Relaxed structures: P4/mbm Nb3B2(110) on Fm-3m TaN(100)

3 cells of Nb3B2(110) on 9 of TaN(100), with [1-11] along [011]; the film is strained by +2.1% and −1.8% in the plane and +0.2% along its normal. The learned potential PET-MAD placed the film on the substrate, for up to three pairs of terminations. DFT then relaxed up to 6 Å on each side of the interface, with the rest of the substrate held and the rest of the film rigid, and the same atoms of each slab alone.

The interface (36 B, 54 N, 54 Nb and 54 Ta atoms), relaxed in r2SCAN+rVV10:
198
Lattice="-9.3095 0 0 -3.1032 -9.3095 0 0 0 40.32" pbc="T T F"
N -9.587 -6.307 7.124
N -6.484 -6.307 7.124
N -3.381 -6.307 7.124
N -9.587 -3.204 7.124
N -6.484 -3.204 7.124
N -3.381 -3.204 7.124
N -6.484 -0.101 7.124
N -3.381 -0.101 7.124
N -0.277 -0.101 7.124
Ta -11.14 -7.862 7.485
Ta -8.037 -7.862 7.485
Ta -4.934 -7.862 7.485
Ta -8.037 -4.759 7.485
Ta -4.934 -4.759 7.485
Ta -1.831 -4.759 7.485
Ta -8.037 -1.655 7.485
Ta -4.934 -1.655 7.485
Ta -1.831 -1.655 7.485
Ta -9.547 -6.285 9.41
Ta -6.444 -6.285 9.41
Ta -3.341 -6.285 9.41
Ta -9.547 -3.182 9.41
Ta -6.444 -3.182 9.41
Ta -3.341 -3.182 9.41
Ta -6.444 -0.079 9.41
Ta -3.341 -0.079 9.41
Ta -0.238 -0.079 9.41
N -11.098 -7.833 9.661
N -7.995 -7.833 9.661
N -4.892 -7.833 9.661
N -7.995 -4.73 9.661
N -4.892 -4.73 9.661
N -1.789 -4.73 9.661
N -7.995 -1.627 9.661
N -4.892 -1.627 9.661
N -1.789 -1.627 9.661
N -9.61 -6.299 11.665
N -6.507 -6.299 11.665
N -3.404 -6.299 11.665
N -9.61 -3.196 11.665
N -6.507 -3.196 11.665
N -3.404 -3.196 11.665
N -6.507 -0.093 11.665
N -3.404 -0.093 11.665
N -0.301 -0.093 11.665
Ta -11.154 -7.848 11.876
Ta -8.05 -7.848 11.876
Ta -4.947 -7.848 11.876
Ta -8.05 -4.745 11.876
Ta -4.947 -4.745 11.876
Ta -1.844 -4.745 11.876
Ta -8.05 -1.641 11.876
Ta -4.947 -1.641 11.876
Ta -1.844 -1.641 11.876
Ta -9.412 -9.304 13.847
Ta -6.415 -9.285 13.868
Ta -9.489 -6.264 13.865
Ta -6.456 -6.29 13.85
Ta -3.236 -6.191 13.882
Ta -3.375 -3.296 13.89
Ta -6.378 -3.108 13.854
Ta -9.422 -3.002 13.863
Ta -0.248 -0.089 13.873
N -1.616 -4.621 14.038
N -1.88 -1.647 14.004
N -11.057 -7.839 14.102
N -4.824 -7.748 14.108
N -4.955 -4.782 14.135
N -7.958 -4.649 14.089
N -7.844 -1.492 14.128
N -7.961 -7.77 14.225
N -4.803 -1.591 14.15
N -3.355 -9.243 16.082
N -3.28 -6.362 16.078
N -6.384 -6.181 16.149
N -9.522 -3.26 16.112
N -3.271 -3.026 16.086
Ta -1.592 -1.589 16.145
N -3.244 -0.041 16.143
N -9.583 -6.244 16.219
Ta -1.893 -4.703 16.171
N -6.422 -3.182 16.204
N -6.393 -0.07 16.17
Ta -7.988 -4.818 16.29
Ta -4.768 -4.656 16.312
Ta -8.011 -1.615 16.31
Ta -10.989 -7.884 16.352
Ta -7.956 -7.782 16.392
Ta -4.973 -7.696 16.358
Ta -4.869 -1.557 16.37
N -1.648 -4.659 18.242
N -1.734 -1.548 18.198
Ta -9.289 -0.142 18.229
Ta -3.387 -5.999 18.257
Ta -9.325 -3.085 18.297
Ta -3.426 -3.073 18.313
N -4.728 -7.812 18.446
Ta -6.581 -6.336 18.421
Ta -6.327 -2.978 18.389
Ta -3.457 -0.072 18.372
Ta -9.369 -9.285 18.478
Ta -9.375 -6.425 18.465
N -7.96 -4.674 18.469
N -11.118 -7.739 18.56
N -5.061 -4.703 18.566
N -7.785 -1.516 18.627
N -4.912 -1.548 19.139
N -7.834 -7.804 19.391
Nb -3.312 -7.64 20.34
Nb -2.071 -4.43 20.322
Nb -1.48 -1.396 20.276
Nb -4.851 -5.101 20.799
Nb -6.103 -8.141 20.946
Nb -4.017 -1.998 21.003
B -10.698 -8.224 21.724
B -9.649 -5.153 21.707
B -8.667 -1.999 21.716
Nb -8.69 -7.216 22.347
Nb -7.694 -4.068 22.348
B -4.616 -6.984 22.369
B -6.334 -6.34 22.409
B -3.559 -3.929 22.397
B -5.285 -3.322 22.439
Nb -6.669 -0.979 22.401
B -2.572 -0.772 22.432
Nb -3.353 -9.258 22.466
Nb -2.314 -6.156 22.5
Nb -1.28 -3.04 22.523
B -4.294 -0.167 22.464
B -9.579 -5.162 23.444
B -10.627 -8.245 23.457
B -8.573 -2.04 23.459
Nb -6.005 -8.23 24.004
Nb -4.957 -5.148 23.974
Nb -3.94 -2.036 24.031
Nb -8.575 -9.019 24.596
Nb -3.417 -7.464 24.641
Nb -7.534 -5.913 24.576
Nb -2.38 -4.369 24.646
Nb -6.508 -2.82 24.577
Nb -1.354 -1.256 24.648
Nb -10.113 -6.698 25.276
Nb -9.078 -3.599 25.272
Nb -8.051 -0.49 25.273
B -5.485 -6.686 25.89
B -4.45 -3.59 25.892
B -3.415 -0.48 25.894
Nb -4.506 -8.796 26.816
B -9.769 -8.569 26.817
B -11.509 -7.924 26.816
Nb -7.463 -7.702 26.817
Nb -3.472 -5.693 26.816
B -8.735 -5.466 26.817
B -10.475 -4.821 26.816
Nb -6.429 -4.599 26.817
Nb -2.437 -2.589 26.816
B -7.7 -2.363 26.817
B -9.44 -1.718 26.816
Nb -5.394 -1.496 26.817
B -5.466 -6.697 27.743
B -4.431 -3.594 27.743
B -3.397 -0.491 27.743
Nb -10.111 -6.697 28.363
Nb -9.076 -3.594 28.363
Nb -8.042 -0.49 28.363
Nb -3.401 -7.47 28.968
Nb -2.366 -4.367 28.968
Nb -1.332 -1.263 28.968
Nb -8.574 -9.016 29.051
Nb -7.54 -5.913 29.051
Nb -6.505 -2.809 29.051
Nb -5.977 -8.255 29.615
Nb -4.943 -5.152 29.615
Nb -3.908 -2.049 29.615
B -10.616 -8.247 30.191
B -9.581 -5.143 30.191
B -8.547 -2.04 30.191
Nb -3.346 -9.238 31.112
Nb -2.311 -6.135 31.112
Nb -1.277 -3.031 31.112
B -4.58 -7.03 31.174
B -6.318 -6.408 31.181
B -3.546 -3.927 31.174
B -5.284 -3.305 31.181
B -2.511 -0.824 31.174
B -4.249 -0.202 31.181
Nb -8.739 -7.18 31.262
Nb -7.704 -4.077 31.262
Nb -6.67 -0.973 31.262
B -10.718 -8.2 31.922
B -9.683 -5.096 31.922
B -8.649 -1.993 31.922
Nb -5.909 -8.291 32.606
Nb -4.874 -5.188 32.606
Nb -3.84 -2.085 32.606
Nb -3.379 -7.477 33.237
Nb -2.345 -4.374 33.237
Nb -1.311 -1.271 33.237

The strained slab of P4/mbm Nb3B2(110) alone (36 B and 54 Nb atoms), relaxed in r2SCAN+rVV10:
90
Lattice="-9.3095 0 0 -3.1032 -9.3095 0 0 0 25.92" pbc="T T F"
Nb -3.469 -7.466 6.484
Nb -2.433 -4.365 6.485
Nb -1.401 -1.262 6.484
Nb -5.921 -8.309 7.139
Nb -4.887 -5.206 7.139
Nb -3.853 -2.103 7.139
B -10.735 -8.2 7.861
B -9.701 -5.097 7.861
B -8.666 -1.993 7.861
Nb -8.759 -7.177 8.527
B -6.354 -6.408 8.545
Nb -7.725 -4.074 8.527
B -5.319 -3.305 8.545
Nb -6.69 -0.971 8.527
B -4.285 -0.202 8.545
Nb -3.363 -9.248 8.622
B -4.606 -7.042 8.576
Nb -2.329 -6.145 8.623
B -3.571 -3.938 8.575
Nb -1.294 -3.042 8.623
B -2.537 -0.835 8.576
B -10.657 -8.245 9.606
B -9.623 -5.142 9.606
B -8.588 -2.038 9.606
Nb -6.013 -8.259 10.148
Nb -4.979 -5.156 10.148
Nb -3.945 -2.053 10.148
Nb -8.588 -9.027 10.724
Nb -7.553 -5.924 10.724
Nb -6.519 -2.821 10.724
Nb -3.436 -7.473 10.795
Nb -2.401 -4.37 10.795
Nb -1.367 -1.267 10.795
Nb -10.129 -6.703 11.416
Nb -9.095 -3.6 11.416
Nb -8.06 -0.497 11.416
B -5.502 -6.699 12.038
B -4.468 -3.595 12.038
B -3.433 -0.492 12.038
Nb -4.522 -8.806 12.96
B -9.785 -8.579 12.961
B -11.525 -7.934 12.961
Nb -7.479 -7.712 12.961
Nb -3.488 -5.702 12.96
B -8.751 -5.476 12.961
B -10.491 -4.831 12.961
Nb -6.445 -4.609 12.961
Nb -2.453 -2.599 12.96
B -7.716 -2.373 12.961
B -9.456 -1.728 12.961
Nb -5.41 -1.506 12.961
B -5.482 -6.707 13.887
B -4.447 -3.604 13.887
B -3.413 -0.5 13.887
Nb -10.127 -6.706 14.508
Nb -9.092 -3.603 14.508
Nb -8.058 -0.5 14.508
Nb -3.417 -7.48 15.112
Nb -2.382 -4.376 15.112
Nb -1.348 -1.273 15.112
Nb -8.59 -9.025 15.195
Nb -7.556 -5.922 15.195
Nb -6.521 -2.819 15.195
Nb -5.993 -8.265 15.759
Nb -4.959 -5.162 15.759
Nb -3.924 -2.059 15.759
B -10.632 -8.256 16.335
B -9.597 -5.153 16.335
B -8.563 -2.05 16.335
Nb -3.362 -9.248 17.257
B -4.596 -7.04 17.318
B -6.334 -6.418 17.326
Nb -2.327 -6.144 17.257
B -3.562 -3.937 17.318
B -5.3 -3.315 17.326
Nb -1.293 -3.041 17.257
B -2.527 -0.833 17.318
B -4.265 -0.211 17.326
Nb -8.755 -7.189 17.407
Nb -7.72 -4.086 17.407
Nb -6.686 -0.983 17.407
B -10.733 -8.21 18.067
B -9.699 -5.106 18.067
B -8.665 -2.003 18.067
Nb -5.924 -8.301 18.75
Nb -4.89 -5.198 18.75
Nb -3.856 -2.095 18.75
Nb -3.395 -7.487 19.381
Nb -2.361 -4.383 19.381
Nb -1.327 -1.28 19.381
